Relaxed structures from a DFT study of an adlayer of MeCp on Pt(111)

They can include metastable forms and reference structures, such as a clean host or a free molecule. Learned potentials proposed many of the starting structures, and made any amorphous part.

A slab (C18H21Pt76), relaxed in rev-vdW-DF2 with the first 38 atoms held:
115
Lattice="12.1874 0 0 -6.0937 10.5546 0 0 0 27.5" pbc="T T F"
Pt 0 0 6
Pt 4.811 0.555 6
Pt 9.622 1.111 6
Pt 2.245 1.667 6
Pt 7.056 2.222 6
Pt -0.321 2.777 6
Pt 4.49 3.333 6
Pt 9.301 3.889 6
Pt 1.924 4.444 6
Pt 6.735 5 6
Pt -0.641 5.555 6
Pt 4.169 6.111 6
Pt -3.207 6.666 6
Pt 1.604 7.222 6
Pt 6.414 7.777 6
Pt -0.962 8.333 6
Pt 3.849 8.888 6
Pt -3.528 9.444 6
Pt 1.283 9.999 6
Pt 3.207 0.37 8.283
Pt 8.018 0.926 8.283
Pt 0.641 1.481 8.283
Pt 5.452 2.037 8.283
Pt 10.263 2.592 8.283
Pt 2.886 3.148 8.283
Pt 7.697 3.703 8.283
Pt 0.321 4.259 8.283
Pt 5.132 4.814 8.283
Pt -2.245 5.37 8.283
Pt 2.566 5.925 8.283
Pt 7.377 6.481 8.283
Pt 0 7.036 8.283
Pt 4.811 7.592 8.283
Pt -2.566 8.147 8.283
Pt 2.245 8.703 8.283
Pt -5.132 9.258 8.283
Pt -0.321 9.814 8.283
Pt 4.49 10.369 8.283
Pt 1.596 0.21 10.507
Pt 1.271 2.984 10.536
Pt -1.57 6.845 10.537
Pt 3.194 7.377 10.539
Pt -4.138 7.954 10.509
Pt 5.432 9.046 10.508
Pt 6.391 0.71 10.577
Pt 11.179 1.275 10.559
Pt 3.858 1.888 10.566
Pt 8.696 2.396 10.574
Pt 6.084 3.55 10.576
Pt -1.281 4.093 10.586
Pt 3.51 4.614 10.588
Pt 8.372 5.156 10.565
Pt 5.814 6.261 10.559
Pt 0.666 8.499 10.585
Pt -1.913 9.673 10.557
Pt 2.849 10.167 10.566
Pt 0.968 5.733 10.728
Pt 7.057 2.221 12.717
Pt 2.144 1.632 12.831
Pt -0.31 2.72 12.772
Pt 4.225 6.141 12.776
Pt -3.176 6.769 12.823
Pt 6.47 7.792 12.792
Pt -1.008 8.351 12.768
Pt 3.932 8.809 12.828
Pt -3.557 9.479 12.792
Pt 6.085 10.503 12.789
Pt 4.643 0.671 13.024
Pt 9.614 0.9 13.021
Pt 4.649 3.487 12.969
Pt 9.36 3.67 12.969
Pt 1.913 4.369 13.045
Pt 6.923 5.094 13.023
Pt -0.688 5.601 13.04
Pt 1.681 7.235 13.046
Pt 1.073 10.056 12.97
C -3.104 6.264 14.846
C 3.46 9.006 14.85
C 4.01 1.504 14.905
C 2.55 1.945 14.852
C 2.514 3.468 14.907
C 7.968 5.226 14.901
C -1.77 5.528 14.901
C 2.157 8.215 14.903
C 3.114 10.491 14.903
C 4.79 2.755 15.019
C 3.922 3.889 15.023
C 8.655 3.921 15.015
C -2.115 4.1 15.016
C 1.089 9.225 15.016
C 1.64 10.543 15.014
H 7.197 0.865 15.38
H 5.818 2.784 15.381
H 8.163 3.02 15.382
H -1.403 3.345 15.356
H 4.216 4.885 15.36
H 0.081 8.983 15.357
H 1.651 0.132 15.63
H 9.799 0.541 15.607
H 4.24 0.688 15.607
H 0.565 1.54 15.627
H 1.789 3.909 15.608
H 7.148 5.439 15.605
H -1.025 5.932 15.605
H 2.136 7.368 15.607
H 4.798 7.485 15.627
H -4.216 7.956 15.622
H -2.452 8.184 15.619
H 5.479 9.128 15.628
C 1.605 1.22 15.788
C -3.253 7.447 15.781
C 4.558 8.547 15.787
H 1.881 1.434 16.839
H -3.208 7.103 16.833
H 4.235 8.681 16.838

A slab (C18H21Pt76), relaxed in rev-vdW-DF2 with the first 38 atoms held:
115
Lattice="12.1874 0 0 -6.0937 10.5546 0 0 0 27.5" pbc="T T F"
Pt 0 0 6
Pt 4.811 0.555 6
Pt 9.622 1.111 6
Pt 2.245 1.667 6
Pt 7.056 2.222 6
Pt -0.321 2.777 6
Pt 4.49 3.333 6
Pt 9.301 3.889 6
Pt 1.924 4.444 6
Pt 6.735 5 6
Pt -0.641 5.555 6
Pt 4.169 6.111 6
Pt -3.207 6.666 6
Pt 1.604 7.222 6
Pt 6.414 7.777 6
Pt -0.962 8.333 6
Pt 3.849 8.888 6
Pt -3.528 9.444 6
Pt 1.283 9.999 6
Pt 3.207 0.37 8.283
Pt 8.018 0.926 8.283
Pt 0.641 1.481 8.283
Pt 5.452 2.037 8.283
Pt 10.263 2.592 8.283
Pt 2.886 3.148 8.283
Pt 7.697 3.703 8.283
Pt 0.321 4.259 8.283
Pt 5.132 4.814 8.283
Pt -2.245 5.37 8.283
Pt 2.566 5.925 8.283
Pt 7.377 6.481 8.283
Pt 0 7.036 8.283
Pt 4.811 7.592 8.283
Pt -2.566 8.147 8.283
Pt 2.245 8.703 8.283
Pt -5.132 9.258 8.283
Pt -0.321 9.814 8.283
Pt 4.49 10.369 8.283
Pt 6.399 0.723 10.517
Pt 11.229 1.31 10.542
Pt 3.862 1.816 10.519
Pt 1.273 2.962 10.513
Pt 6.086 3.521 10.508
Pt 3.515 4.648 10.511
Pt 8.348 5.179 10.53
Pt 5.753 6.316 10.53
Pt 1.624 0.142 10.551
Pt 8.679 2.422 10.572
Pt -1.289 4.092 10.566
Pt 0.941 5.77 10.62
Pt -1.584 6.854 10.642
Pt 3.183 7.447 10.571
Pt -4.229 7.987 10.607
Pt 0.623 8.486 10.634
Pt 5.415 9.065 10.591
Pt -1.93 9.578 10.571
Pt 2.915 10.226 10.591
Pt 0.034 0.043 12.775
Pt 2.274 1.675 12.764
Pt 6.992 2.227 12.783
Pt -0.229 2.752 12.842
Pt 4.469 3.295 12.795
Pt 1.95 4.409 12.805
Pt 6.642 4.991 12.793
Pt 4.149 6.01 12.829
Pt -3.329 6.674 12.763
Pt 1.283 10.085 12.762
Pt 4.812 0.558 12.876
Pt 9.132 3.978 12.937
Pt 9.674 1.29 13.033
Pt -0.621 5.424 13.016
Pt 1.719 7.192 13.028
Pt 6.251 7.72 13.026
Pt -0.914 8.244 13.028
Pt 3.823 9.114 12.974
Pt -3.588 9.414 13.006
C 4.078 6.521 14.849
C 10.147 2.218 14.911
C -0.718 2.976 14.857
C -1.03 4.471 14.898
C 2.759 7.289 14.903
C 5.215 7.534 14.904
C -1.511 10.552 14.898
C 9.103 3.254 15.016
C -2.502 4.556 15
C -1.736 8.161 15.038
C -3.097 8.748 15.032
C 3.143 8.713 15.019
C 4.565 8.851 15.026
C -0.79 9.238 14.967
C -2.962 10.175 14.962
H 2.393 0.326 15.347
H 8.084 3.045 15.346
H -3.033 5.454 15.321
H 0.223 9.182 15.368
H 2.462 9.491 15.37
H 5.095 9.742 15.369
H -1.526 7.192 15.49
H -3.953 8.226 15.46
H 10.1 1.372 15.615
H 1.309 3.013 15.632
H 3.374 4.623 15.622
H 5.145 4.801 15.626
H -0.429 5.062 15.607
H 2.01 6.902 15.612
H 6.034 7.292 15.599
H 6.114 1.298 15.702
H 0.525 1.415 15.687
H 4.487 2.012 15.693
C 0.354 2.496 15.811
C 4.196 5.336 15.786
C 5.047 1.079 15.856
H 4.158 5.683 16.837
H 4.898 0.754 16.904
H 0.042 2.681 16.857

A slab (C18H21Pt76), relaxed in rev-vdW-DF2 with the first 38 atoms held:
115
Lattice="12.1874 0 0 -6.0937 10.5546 0 0 0 27.5" pbc="T T F"
Pt 0 0 6
Pt 4.811 0.555 6
Pt 9.622 1.111 6
Pt 2.245 1.667 6
Pt 7.056 2.222 6
Pt -0.321 2.777 6
Pt 4.49 3.333 6
Pt 9.301 3.889 6
Pt 1.924 4.444 6
Pt 6.735 5 6
Pt -0.641 5.555 6
Pt 4.169 6.111 6
Pt -3.207 6.666 6
Pt 1.604 7.222 6
Pt 6.414 7.777 6
Pt -0.962 8.333 6
Pt 3.849 8.888 6
Pt -3.528 9.444 6
Pt 1.283 9.999 6
Pt 3.207 0.37 8.283
Pt 8.018 0.926 8.283
Pt 0.641 1.481 8.283
Pt 5.452 2.037 8.283
Pt 10.263 2.592 8.283
Pt 2.886 3.148 8.283
Pt 7.697 3.703 8.283
Pt 0.321 4.259 8.283
Pt 5.132 4.814 8.283
Pt -2.245 5.37 8.283
Pt 2.566 5.925 8.283
Pt 7.377 6.481 8.283
Pt 0 7.036 8.283
Pt 4.811 7.592 8.283
Pt -2.566 8.147 8.283
Pt 2.245 8.703 8.283
Pt -5.132 9.258 8.283
Pt -0.321 9.814 8.283
Pt 4.49 10.369 8.283
Pt 3.853 1.845 10.536
Pt 8.643 2.377 10.546
Pt 1.297 2.953 10.506
Pt -1.304 4.054 10.519
Pt 3.533 4.669 10.549
Pt 0.946 5.761 10.515
Pt 1.627 0.151 10.566
Pt 11.248 1.262 10.56
Pt 6.112 3.518 10.585
Pt 8.311 5.169 10.567
Pt 5.758 6.27 10.559
Pt -1.643 6.831 10.57
Pt 3.201 7.435 10.555
Pt -4.133 7.944 10.585
Pt 0.639 8.514 10.564
Pt 5.456 9.102 10.551
Pt -1.924 9.639 10.591
Pt 2.876 10.168 10.564
Pt 6.377 0.772 10.662
Pt 6.361 7.788 12.718
Pt 9.654 1.09 12.813
Pt 2.241 1.756 12.81
Pt -0.294 2.782 12.793
Pt 4.433 3.337 12.766
Pt 9.382 3.798 12.832
Pt 1.889 4.471 12.778
Pt -0.632 5.517 12.82
Pt -0.946 8.288 12.798
Pt 4.049 6.199 12.946
Pt 1.528 7.202 12.938
Pt 3.89 8.966 12.934
Pt 1.261 10.016 12.856
Pt 0.111 0.067 12.997
Pt 4.724 0.589 13.049
Pt 7.112 2.251 13.042
Pt 6.548 5.046 12.952
Pt -3.2 6.456 13.023
Pt -3.5 9.217 12.965
C 2.277 1.268 14.834
C 1.147 0.246 14.881
C 3.601 0.514 14.899
C 7.596 3.228 14.901
C 8.908 4.002 14.852
C 8.58 5.492 14.901
C 3.582 6.914 14.87
C 6.54 4.253 15.005
C 7.107 5.564 15.002
C 2.088 6.938 15.018
C 3.966 8.37 14.985
C -4.281 9.491 15.005
C -2.863 9.646 15.02
H 5.527 4.023 15.341
H 4.971 8.627 15.337
H 1.573 6.032 15.357
H 6.579 6.452 15.352
H -4.794 8.597 15.363
H -2.18 8.884 15.388
H 4.119 6.213 15.533
H -0.394 8.086 15.495
C 2.817 9.07 15.545
H 0.317 0.474 15.568
H 4.349 0.913 15.602
H 7.561 2.378 15.599
H 10.225 2.464 15.628
H 1.183 2.978 15.598
H 2.95 3.183 15.602
H -1.261 4.1 15.636
H -3.011 6.092 15.607
C 1.721 8.231 15.593
C 2.138 2.457 15.764
C 9.999 3.529 15.791
H 2.828 10.116 15.852
C 0.374 8.522 16.155
H 0.191 9.602 16.248
H 2.175 2.115 16.816
H 9.673 3.663 16.841
H 0.261 8.056 17.15

A slab (C18H21Pt76), relaxed in rev-vdW-DF2 with the first 38 atoms held:
115
Lattice="12.1874 0 0 -6.0937 10.5546 0 0 0 27.5" pbc="T T F"
Pt 0 0 6
Pt 4.811 0.555 6
Pt 9.622 1.111 6
Pt 2.245 1.667 6
Pt 7.056 2.222 6
Pt -0.321 2.777 6
Pt 4.49 3.333 6
Pt 9.301 3.889 6
Pt 1.924 4.444 6
Pt 6.735 5 6
Pt -0.641 5.555 6
Pt 4.169 6.111 6
Pt -3.207 6.666 6
Pt 1.604 7.222 6
Pt 6.414 7.777 6
Pt -0.962 8.333 6
Pt 3.849 8.888 6
Pt -3.528 9.444 6
Pt 1.283 9.999 6
Pt 3.207 0.37 8.283
Pt 8.018 0.926 8.283
Pt 0.641 1.481 8.283
Pt 5.452 2.037 8.283
Pt 10.263 2.592 8.283
Pt 2.886 3.148 8.283
Pt 7.697 3.703 8.283
Pt 0.321 4.259 8.283
Pt 5.132 4.814 8.283
Pt -2.245 5.37 8.283
Pt 2.566 5.925 8.283
Pt 7.377 6.481 8.283
Pt 0 7.036 8.283
Pt 4.811 7.592 8.283
Pt -2.566 8.147 8.283
Pt 2.245 8.703 8.283
Pt -5.132 9.258 8.283
Pt -0.321 9.814 8.283
Pt 4.49 10.369 8.283
Pt 1.612 0.189 10.514
Pt 11.222 1.315 10.527
Pt 3.869 1.856 10.525
Pt 1.254 2.956 10.531
Pt 3.532 4.638 10.512
Pt -1.582 6.843 10.543
Pt 3.214 7.396 10.542
Pt -4.178 7.96 10.53
Pt -1.89 9.659 10.544
Pt 6.451 0.745 10.567
Pt 8.651 2.424 10.619
Pt 6.126 3.52 10.612
Pt -1.316 4.083 10.571
Pt 8.318 5.149 10.642
Pt 0.919 5.74 10.565
Pt 5.788 6.294 10.565
Pt 0.673 8.554 10.556
Pt 5.459 9.047 10.58
Pt 2.926 10.143 10.582
Pt 0.033 0.057 12.784
Pt 9.664 1.04 12.774
Pt 2.252 1.683 12.822
Pt 4.454 3.337 12.795
Pt 1.922 4.41 12.769
Pt 4.072 6.064 12.842
Pt -3.162 6.751 12.752
Pt 1.596 7.225 12.804
Pt -0.923 8.4 12.803
Pt -3.47 9.513 12.802
Pt 4.773 0.607 12.935
Pt -0.313 2.761 12.888
Pt 6.547 7.9 12.936
Pt 7.02 2.159 12.977
Pt 9.207 3.895 13.021
Pt 6.602 5.073 13.018
Pt -0.636 5.59 12.988
Pt 3.901 8.783 13.03
Pt 1.363 9.964 12.967
C 6.671 1.353 14.89
C -0.683 3.252 14.906
C 5.958 5.906 14.896
C 4.505 6.375 14.855
C 4.499 7.898 14.906
C 7.379 0.025 15.019
C 5.219 0.981 15.018
C 10.006 3.275 14.967
C -2.65 4.631 15.032
C -0.293 4.699 14.961
C -1.465 5.523 15.023
C 6.76 7.142 15.001
C 5.915 8.293 15.011
H 4.507 1.747 15.346
H 0.686 4.995 15.34
H 7.8 7.159 15.33
H 6.236 9.283 15.34
H -2.912 9.431 15.308
H 8.417 0.014 15.371
H 9.455 2.417 15.357
H -1.494 6.534 15.432
H 8.59 4.934 15.478
H 7.02 2.157 15.563
H 3.519 4.599 15.628
H 6.172 5.087 15.601
H 3.779 8.358 15.6
C 0.324 9.645 15.593
C -0.939 10.2 15.618
H -0.323 1.282 15.725
H 1.111 2.333 15.703
H 2.536 6.087 15.694
C 3.554 5.684 15.81
C 0.024 2.317 15.869
H 0.577 8.635 15.922
C -2.19 9.584 16.139
H -1.995 8.613 16.618
H -0.182 2.617 16.914
H 3.878 5.858 16.854
H -2.681 10.247 16.871

A slab (C24H28Pt76), relaxed in rev-vdW-DF2 with the first 38 atoms held:
128
Lattice="12.1874 0 0 -6.0937 10.5546 0 0 0 27.5" pbc="T T F"
Pt 0 0 6
Pt 4.811 0.555 6
Pt 9.622 1.111 6
Pt 2.245 1.667 6
Pt 7.056 2.222 6
Pt -0.321 2.777 6
Pt 4.49 3.333 6
Pt 9.301 3.889 6
Pt 1.924 4.444 6
Pt 6.735 5 6
Pt -0.641 5.555 6
Pt 4.169 6.111 6
Pt -3.207 6.666 6
Pt 1.604 7.222 6
Pt 6.414 7.777 6
Pt -0.962 8.333 6
Pt 3.849 8.888 6
Pt -3.528 9.444 6
Pt 1.283 9.999 6
Pt 3.207 0.37 8.283
Pt 8.018 0.926 8.283
Pt 0.641 1.481 8.283
Pt 5.452 2.037 8.283
Pt 10.263 2.592 8.283
Pt 2.886 3.148 8.283
Pt 7.697 3.703 8.283
Pt 0.321 4.259 8.283
Pt 5.132 4.814 8.283
Pt -2.245 5.37 8.283
Pt 2.566 5.925 8.283
Pt 7.377 6.481 8.283
Pt 0 7.036 8.283
Pt 4.811 7.592 8.283
Pt -2.566 8.147 8.283
Pt 2.245 8.703 8.283
Pt -5.132 9.258 8.283
Pt -0.321 9.814 8.283
Pt 4.49 10.369 8.283
Pt 1.579 0.157 10.524
Pt 3.869 1.829 10.493
Pt 6.111 3.527 10.505
Pt 3.521 4.646 10.537
Pt -1.875 9.609 10.504
Pt 6.44 0.719 10.571
Pt 11.24 1.261 10.556
Pt 8.69 2.446 10.554
Pt 1.234 2.98 10.557
Pt -1.287 4.067 10.632
Pt 8.363 5.203 10.561
Pt 0.997 5.762 10.562
Pt 5.724 6.293 10.592
Pt -1.569 6.873 10.601
Pt 3.251 7.451 10.632
Pt -4.174 7.911 10.564
Pt 0.692 8.506 10.584
Pt 2.894 10.182 10.572
Pt 5.487 9.047 10.657
Pt 2.285 1.656 12.719
Pt -3.418 9.454 12.702
Pt 9.56 1.178 12.787
Pt 7.033 2.224 12.8
Pt 4.488 3.298 12.762
Pt 6.67 4.921 12.803
Pt -0.511 5.526 12.831
Pt 4.791 0.603 12.882
Pt 1.941 4.328 12.866
Pt -2.986 6.774 12.925
Pt 1.689 7.295 12.93
Pt -0.382 2.676 12.99
Pt 9.235 3.976 13.042
Pt 6.456 7.589 12.992
Pt -0.83 8.449 12.967
Pt 3.92 9.012 13.041
Pt 1.34 10.045 12.998
Pt -5.885 10.417 13.001
Pt 4.105 6.054 13.064
C 10.06 0.954 14.771
C 7.168 5.254 14.778
C 4.669 0.05 14.942
C -0.837 1.731 14.871
C 2.297 4.571 14.935
C 8.612 4.808 14.932
C 3.153 5.822 14.946
C 7.099 6.759 14.864
C -0.626 9.336 14.863
C 4.266 10.028 14.896
C -2.808 6.08 14.97
C 2.123 6.918 14.973
C -3.687 7.203 14.97
C 0.211 0.717 15.1
C 0.785 9.827 15.066
C 5.728 9.969 15.063
H -2.484 10.519 15.18
H 2.146 1.673 15.281
H 4.754 2.991 15.348
H 2.751 3.649 15.306
H -1.781 6.109 15.336
H -3.404 8.207 15.291
H 9.23 1.334 15.366
H 6.457 4.69 15.388
H 2.496 7.845 15.41
C 0.992 4.961 15.469
C 0.895 6.331 15.501
H 1.506 9.137 15.493
H 6.241 9.103 15.478
H -0.834 2.581 15.564
H 6.378 7.169 15.582
H -0.964 8.541 15.552
H 3.659 9.463 15.62
C 6.762 0.566 15.734
C 5.479 1.028 15.683
H 0.217 4.261 15.774
C 1.456 1.042 15.863
H 0.041 6.905 15.852
H 8.22 2.987 16.022
C 8.832 3.892 16.119
H 1.982 0.129 16.169
H 7.586 1.076 16.228
C 4.98 2.324 16.206
H 9.884 3.606 16.242
H 4.828 5.131 16.187
C 4.068 5.918 16.158
H 4.558 6.9 16.209
H 1.176 1.596 16.778
H 4.052 2.208 16.789
H 5.732 2.817 16.84
H 8.517 4.416 17.042
H 3.441 5.813 17.065

A slab (C24H28Pt76), relaxed in rev-vdW-DF2 with the first 38 atoms held:
128
Lattice="12.1874 0 0 -6.0937 10.5546 0 0 0 27.5" pbc="T T F"
Pt 0 0 6
Pt 4.811 0.555 6
Pt 9.622 1.111 6
Pt 2.245 1.667 6
Pt 7.056 2.222 6
Pt -0.321 2.777 6
Pt 4.49 3.333 6
Pt 9.301 3.889 6
Pt 1.924 4.444 6
Pt 6.735 5 6
Pt -0.641 5.555 6
Pt 4.169 6.111 6
Pt -3.207 6.666 6
Pt 1.604 7.222 6
Pt 6.414 7.777 6
Pt -0.962 8.333 6
Pt 3.849 8.888 6
Pt -3.528 9.444 6
Pt 1.283 9.999 6
Pt 3.207 0.37 8.283
Pt 8.018 0.926 8.283
Pt 0.641 1.481 8.283
Pt 5.452 2.037 8.283
Pt 10.263 2.592 8.283
Pt 2.886 3.148 8.283
Pt 7.697 3.703 8.283
Pt 0.321 4.259 8.283
Pt 5.132 4.814 8.283
Pt -2.245 5.37 8.283
Pt 2.566 5.925 8.283
Pt 7.377 6.481 8.283
Pt 0 7.036 8.283
Pt 4.811 7.592 8.283
Pt -2.566 8.147 8.283
Pt 2.245 8.703 8.283
Pt -5.132 9.258 8.283
Pt -0.321 9.814 8.283
Pt 4.49 10.369 8.283
Pt 1.6 0.195 10.495
Pt 3.874 1.898 10.51
Pt 1.238 2.981 10.53
Pt 6.108 3.518 10.545
Pt -4.19 7.922 10.543
Pt -1.917 9.583 10.466
Pt 2.893 10.132 10.524
Pt 6.481 0.685 10.557
Pt 11.23 1.296 10.574
Pt 8.611 2.412 10.582
Pt -1.362 4.001 10.611
Pt 8.315 5.199 10.641
Pt 0.975 5.708 10.611
Pt 5.729 6.337 10.625
Pt -1.649 6.816 10.56
Pt 3.186 7.398 10.583
Pt 0.611 8.439 10.634
Pt 5.492 9.091 10.594
Pt 3.536 4.658 10.655
Pt 4.816 0.431 12.656
Pt 9.585 1.045 12.743
Pt 2.342 1.648 12.717
Pt -0.772 5.485 12.745
Pt -3.525 9.495 12.693
Pt 4.004 8.951 12.833
Pt 4.553 3.331 12.897
Pt 1.882 4.264 12.946
Pt 6.577 5.077 12.864
Pt 0.082 0.161 12.999
Pt 6.992 1.879 12.983
Pt 1.413 7.01 13.022
Pt -1.126 8.293 12.955
Pt 1.399 9.75 12.981
Pt -0.614 2.847 13.064
Pt 8.952 3.783 13.121
Pt 4.113 6.268 13.076
Pt -3.257 6.473 13.081
Pt 6.536 7.905 13.055
C 1.934 1.834 14.727
C -3.432 9.167 14.72
C 1.618 3.304 14.835
C 5.394 3.34 14.844
C 6.492 4.371 14.81
C 3.555 8.623 14.819
C 0.654 1.041 14.877
C 7.832 3.672 14.945
C -4.585 8.203 14.902
C -2.128 8.426 14.858
C 2.131 9.114 14.896
C 6.079 2.046 15.05
C 0.16 3.355 15.046
C 2.123 6.738 15.044
C 3.564 7.105 14.979
C -0.396 2.043 15.14
C 7.489 2.247 15.061
C -3.923 6.91 15.124
C 1.311 7.907 15.056
H 4.501 0.586 15.235
C -2.507 7.035 15.156
H 2.796 1.499 15.312
H -3.491 10.109 15.266
H 8.177 1.5 15.447
H 0.293 7.941 15.427
H 4.29 9.159 15.436
H 4.541 3.544 15.511
H 2.252 3.88 15.527
H -0.334 4.224 15.462
H 6.305 5.219 15.466
H 1.803 5.79 15.474
H -1.387 8.889 15.523
H 0.667 0.177 15.558
H 10.081 0.823 15.591
H -0.615 6.096 15.568
H 7.768 6.079 15.608
H 6.808 8.501 15.603
H 1.931 9.966 15.557
C 5.423 0.894 15.743
H 8.53 4.084 15.688
H 6.087 0.023 15.796
C 10.617 1.694 15.994
H -2.034 5.126 16.039
C -1.632 6.144 15.974
H 9.924 2.535 16.098
H 5.422 6.922 16.092
C 4.371 6.616 16.168
H 4.322 5.524 16.281
H 5.169 1.206 16.775
H 10.989 1.429 17.002
H -1.575 6.554 17.001
H 3.958 7.065 17.092

A slab (C24H28Pt76), relaxed in rev-vdW-DF2 with the first 38 atoms held:
128
Lattice="12.1874 0 0 -6.0937 10.5546 0 0 0 27.5" pbc="T T F"
Pt 0 0 6
Pt 4.811 0.555 6
Pt 9.622 1.111 6
Pt 2.245 1.667 6
Pt 7.056 2.222 6
Pt -0.321 2.777 6
Pt 4.49 3.333 6
Pt 9.301 3.889 6
Pt 1.924 4.444 6
Pt 6.735 5 6
Pt -0.641 5.555 6
Pt 4.169 6.111 6
Pt -3.207 6.666 6
Pt 1.604 7.222 6
Pt 6.414 7.777 6
Pt -0.962 8.333 6
Pt 3.849 8.888 6
Pt -3.528 9.444 6
Pt 1.283 9.999 6
Pt 3.207 0.37 8.283
Pt 8.018 0.926 8.283
Pt 0.641 1.481 8.283
Pt 5.452 2.037 8.283
Pt 10.263 2.592 8.283
Pt 2.886 3.148 8.283
Pt 7.697 3.703 8.283
Pt 0.321 4.259 8.283
Pt 5.132 4.814 8.283
Pt -2.245 5.37 8.283
Pt 2.566 5.925 8.283
Pt 7.377 6.481 8.283
Pt 0 7.036 8.283
Pt 4.811 7.592 8.283
Pt -2.566 8.147 8.283
Pt 2.245 8.703 8.283
Pt -5.132 9.258 8.283
Pt -0.321 9.814 8.283
Pt 4.49 10.369 8.283
Pt 8.658 2.405 10.527
Pt 1.306 2.934 10.544
Pt -1.268 4.089 10.539
Pt 8.337 5.216 10.547
Pt 0.95 5.742 10.488
Pt -1.628 6.843 10.544
Pt 0.589 8.548 10.541
Pt 2.86 10.168 10.546
Pt 1.599 0.191 10.559
Pt 6.418 0.737 10.56
Pt 11.23 1.247 10.56
Pt 3.823 1.913 10.611
Pt 6.118 3.462 10.577
Pt 3.569 4.661 10.586
Pt 5.765 6.288 10.553
Pt 3.246 7.426 10.605
Pt -4.198 7.973 10.617
Pt -1.959 9.612 10.569
Pt 5.463 9.068 10.676
Pt 4.783 0.598 12.738
Pt 1.875 4.472 12.746
Pt 1.487 7.21 12.717
Pt 9.648 1.204 12.799
Pt -0.318 2.817 12.766
Pt 9.345 3.891 12.801
Pt 6.824 4.89 12.778
Pt -0.636 5.526 12.943
Pt -1.1 8.237 12.942
Pt -3.537 9.486 12.895
Pt 1.075 9.888 12.932
Pt 2.315 1.784 13.036
Pt 4.574 3.448 13.02
Pt 3.956 6.244 13.021
Pt -3.252 6.625 12.965
Pt 6.374 7.593 12.97
Pt 3.739 9.058 12.975
Pt 6.085 10.504 12.99
Pt 7.113 2.132 13.062
C 9.162 0.871 14.778
C 6.327 5.147 14.759
C 7.71 1.275 14.947
C 5.022 4.407 14.88
C 6.068 6.632 14.863
C -1.372 7.454 14.862
C 3.194 9.92 14.869
C -3.839 10.063 14.895
C 0.248 0.783 14.989
C 2.602 0.956 15.049
C 1.385 1.716 15.006
C -0.573 6.185 14.994
C -2.79 6.961 15.037
C 1.807 9.438 14.993
C -5.327 10.005 14.977
C 0.891 10.529 14.989
C 3.997 5.45 15.104
C 4.611 6.736 15.051
H 2.033 4.562 15.303
H 7.15 4.748 15.35
H 0.483 6.275 15.252
H 1.55 8.425 15.307
H 11.481 1.056 15.425
H 4.713 1.361 15.37
H 9.828 1.468 15.411
H 1.301 2.704 15.448
H -3.551 7.66 15.38
H 6.33 9.147 15.383
H -0.131 10.436 15.354
H -0.744 3.253 15.488
H 4.129 7.619 15.466
H -1.071 8.279 15.537
H -3.265 9.393 15.544
H 5.012 3.566 15.58
H 6.707 7.182 15.568
H 3.944 9.538 15.577
C -1.4 5.239 15.758
C -2.682 5.705 15.774
C 3.761 1.367 15.912
C 2.737 5.192 15.869
H 8.128 3.09 16.035
C 7.496 2.197 16.134
H 2.233 6.135 16.122
H 3.6 2.377 16.31
H 6.453 2.509 16.256
C -0.925 3.952 16.325
H 8.674 5.208 16.272
H 3.835 0.674 16.77
H 2.987 4.68 16.817
H 0.02 4.066 16.881
H -1.675 3.507 16.995
H 7.799 1.669 17.059
